Relaxed structures: R3m RbIO3(11-20) on Fd-3m Ge(110)

3 cells of RbIO3(11-20) on 4 of Ge(110), with [0001] along [1-10]; the film is strained by +3.5% and +3.2% in the plane and −2.1% along its normal. The learned potential PET-MAD placed the film on the substrate, for up to three pairs of terminations. DFT then relaxed up to 6 Å on each side of the interface, with the rest of the substrate held and the rest of the film rigid, and the same atoms of each slab alone.

The interface (88 Ge, 8 H, 18 I, 54 O and 18 Rb atoms), relaxed in r2SCAN+rVV10:
186
Lattice="8.0016 0 0 0 11.316 0 0 0 53.76" pbc="T T F"
H 0.011 1.942 6.58
H 4.012 1.942 6.58
H 2.002 5.136 6.576
H 6.002 5.136 6.576
H 0.011 7.6 6.58
H 4.012 7.6 6.58
H 2.002 10.794 6.576
H 6.002 10.794 6.576
Ge 0.004 2.852 7.821
Ge 4.005 2.852 7.821
Ge 2.004 4.229 7.821
Ge 6.005 4.229 7.821
Ge 0.004 8.509 7.821
Ge 4.005 8.509 7.821
Ge 2.004 9.887 7.821
Ge 6.005 9.887 7.821
Ge 2.004 0.001 9.793
Ge 6.005 0.001 9.793
Ge 0.004 1.418 9.792
Ge 4.005 1.418 9.792
Ge 2.004 5.659 9.793
Ge 6.005 5.659 9.793
Ge 0.004 7.076 9.792
Ge 4.005 7.076 9.792
Ge 0.002 2.829 11.795
Ge 4.003 2.829 11.795
Ge 2.003 4.246 11.795
Ge 6.004 4.246 11.795
Ge 0.002 8.487 11.795
Ge 4.003 8.487 11.795
Ge 2.003 9.904 11.795
Ge 6.004 9.904 11.795
Ge 2 0 13.796
Ge 6.001 0 13.796
Ge 0 1.414 13.796
Ge 4.001 1.414 13.796
Ge 2 5.658 13.796
Ge 6.001 5.658 13.796
Ge 0 7.073 13.796
Ge 4.001 7.073 13.796
Ge 0 2.829 15.796
Ge 4.001 2.829 15.796
Ge 2 4.244 15.796
Ge 6.001 4.244 15.796
Ge 0 8.487 15.796
Ge 4.001 8.487 15.796
Ge 2 9.902 15.796
Ge 6.001 9.902 15.796
Ge 2 0 17.797
Ge 6.001 0 17.797
Ge 0 1.414 17.797
Ge 4.001 1.414 17.797
Ge 2 5.658 17.797
Ge 6.001 5.658 17.797
Ge 0 7.073 17.797
Ge 4.001 7.073 17.797
Ge 0 2.829 19.797
Ge 4.001 2.829 19.797
Ge 2 4.244 19.797
Ge 6.001 4.244 19.797
Ge 0 8.487 19.797
Ge 4.001 8.487 19.797
Ge 2 9.902 19.797
Ge 6.001 9.902 19.797
Ge 2 0 21.797
Ge 6.001 0 21.797
Ge 0 1.414 21.797
Ge 4.001 1.414 21.797
Ge 2 5.658 21.797
Ge 6.001 5.658 21.797
Ge 0 7.073 21.797
Ge 4.001 7.073 21.797
Ge 0.022 2.802 23.803
Ge 4.023 2.843 23.787
Ge 2.01 4.235 23.794
Ge 6.038 4.227 23.775
Ge 4.048 8.477 23.803
Ge 7.987 8.467 23.838
Ge 2.017 9.859 23.769
Ge 6.016 9.936 23.844
Ge 2.046 0.035 25.701
Ge 4.036 1.43 25.796
Ge 2.06 5.618 25.801
Ge 6.02 5.582 25.804
Ge 0.047 6.994 25.84
Ge 4.036 7.058 25.801
Ge 6.034 0.005 25.906
Ge 0.03 1.45 25.853
Ge 2.263 9.764 27.531
Ge 0.042 8.711 27.623
Ge 3.768 2.997 27.686
Ge 6.087 3.964 27.719
Ge 0.288 2.719 27.951
Ge 1.974 4.604 28.029
Ge 4.177 8.18 27.98
Ge 5.974 9.954 27.981
O 6.037 5.304 29.104
O 2.436 10.893 29.105
O 3.506 2.046 29.379
O 0.241 8.158 29.477
I 2.027 1.108 30.093
I 4.651 5.732 30.309
Rb 5.942 1.512 30.701
I 7.239 9.213 30.716
Rb 0.289 5.591 30.86
O 0.151 10.803 30.87
Rb 3.094 9.023 31.025
O 5.589 7.047 31.146
O 5.075 4.379 31.476
O 3.011 0.581 31.583
O 0.18 8.405 32.103
O 0.19 2.745 32.332
O 2.697 6.437 32.355
O 5.471 10.212 32.373
Rb 3.174 3.512 33.627
I 7.266 3.448 33.724
I 4.587 11.015 33.743
O 5.435 1.309 33.772
O 0.035 5.092 33.809
I 1.876 7.236 33.775
O 2.77 8.824 33.844
Rb 0.534 11.014 33.759
Rb 5.798 7.301 33.893
O 0.108 2.619 35.107
O 2.775 6.391 35.107
O 5.442 10.163 35.107
O 2.767 0.739 35.541
O 5.435 4.511 35.541
O 0.1 8.283 35.541
I 1.862 1.611 36.875
Rb 5.753 1.62 36.877
O 2.566 3.295 36.874
Rb 0.418 5.392 36.877
I 4.529 5.383 36.875
O 5.233 7.067 36.874
Rb 3.085 9.164 36.877
I 7.196 9.155 36.875
O 7.901 10.839 36.874
O 2.775 0.733 38.199
O 5.442 4.505 38.199
O 0.108 8.277 38.199
O 0.1 2.625 38.633
O 2.767 6.397 38.633
O 5.435 10.169 38.633
O 5.233 1.409 39.966
Rb 3.085 3.506 39.969
I 7.196 3.497 39.967
O 7.901 5.181 39.966
I 1.862 7.269 39.967
Rb 5.753 7.278 39.969
O 2.566 8.953 39.966
I 4.529 11.041 39.967
Rb 0.418 11.05 39.969
O 0.108 2.619 41.291
O 2.775 6.391 41.291
O 5.442 10.163 41.291
O 2.767 0.739 41.726
O 5.435 4.511 41.726
O 0.1 8.283 41.726
Rb 5.702 1.597 43.05
Rb 0.368 5.369 43.05
Rb 3.035 9.14 43.05
I 1.863 1.594 43.077
O 2.727 3.211 43.06
I 4.53 5.366 43.077
O 5.394 6.983 43.06
I 7.197 9.138 43.077
O 0.059 10.755 43.06
O 2.67 0.85 44.544
O 5.337 4.622 44.544
O 0.003 8.394 44.544
O 7.881 2.755 44.554
O 2.547 6.527 44.554
O 5.214 10.299 44.554
Rb 3.174 3.457 46.123
Rb 5.841 7.229 46.123
Rb 0.507 11.001 46.123
O 5.48 1.291 46.153
I 7.417 3.384 46.204
O 0.146 5.063 46.153
I 2.083 7.156 46.204
O 2.813 8.835 46.153
I 4.75 10.928 46.204
O 0.617 2.466 47.206
O 3.284 6.238 47.206
O 5.951 10.01 47.206

The strained slab of R3m RbIO3(11-20) alone (18 I, 54 O and 18 Rb atoms), relaxed in r2SCAN+rVV10:
90
Lattice="8.0016 0 0 0 11.316 0 0 0 30.72" pbc="T T F"
O 3.492 0.465 6.606
O 6.159 4.237 6.606
O 0.824 8.009 6.606
I 2.313 1.383 7.607
I 4.981 5.155 7.607
I 7.648 8.927 7.607
Rb 6.072 1.432 7.663
O 3.06 3.041 7.657
Rb 0.738 5.204 7.663
O 5.727 6.813 7.657
Rb 3.405 8.976 7.664
O 0.393 10.585 7.656
O 2.783 0.754 9.238
O 0.231 2.595 9.242
O 5.45 4.526 9.238
O 2.898 6.368 9.242
O 0.116 8.298 9.238
O 5.565 10.14 9.242
O 5.64 1.164 10.711
I 7.441 3.336 10.704
O 0.305 4.936 10.711
I 2.107 7.108 10.705
O 2.973 8.708 10.711
I 4.774 10.88 10.705
Rb 3.281 3.35 10.758
Rb 5.948 7.122 10.758
Rb 0.614 10.894 10.758
O 0.341 2.491 12.046
O 3.009 6.263 12.046
O 5.676 10.035 12.046
O 3.001 0.611 12.48
O 5.668 4.383 12.48
O 0.334 8.155 12.48
I 2.095 1.482 13.813
Rb 5.986 1.492 13.816
O 2.8 3.167 13.813
Rb 0.652 5.264 13.816
I 4.763 5.254 13.813
O 5.467 6.939 13.813
Rb 3.319 9.036 13.816
I 7.43 9.026 13.813
O 0.132 10.711 13.813
O 3.009 0.605 15.138
O 5.676 4.377 15.138
O 0.341 8.149 15.138
O 0.334 2.497 15.572
O 3.001 6.269 15.572
O 5.668 10.041 15.572
O 5.467 1.281 16.905
Rb 3.319 3.378 16.908
I 7.43 3.368 16.906
O 0.132 5.053 16.905
I 2.095 7.14 16.906
Rb 5.986 7.15 16.908
O 2.8 8.825 16.905
Rb 0.652 10.922 16.908
I 4.763 10.912 16.906
O 0.341 2.491 18.23
O 3.009 6.263 18.23
O 5.676 10.035 18.23
O 3.001 0.611 18.665
O 5.668 4.383 18.665
O 0.334 8.155 18.665
I 2.096 1.466 20.016
Rb 5.936 1.468 19.989
O 2.96 3.082 19.999
Rb 0.601 5.24 19.989
I 4.763 5.238 20.016
O 5.627 6.854 19.999
Rb 3.268 9.012 19.989
I 7.431 9.01 20.016
O 0.293 10.626 19.999
O 2.904 0.722 21.483
O 0.113 2.627 21.493
O 5.571 4.494 21.483
O 2.78 6.399 21.493
O 0.236 8.266 21.483
O 5.447 10.171 21.493
O 5.714 1.162 23.092
Rb 3.408 3.329 23.062
I 7.651 3.256 23.143
O 0.38 4.934 23.092
I 2.316 7.028 23.143
Rb 6.075 7.101 23.062
O 3.047 8.706 23.092
I 4.984 10.8 23.143
Rb 0.741 10.873 23.062
O 0.85 2.337 24.145
O 3.517 6.109 24.145
O 6.184 9.881 24.145
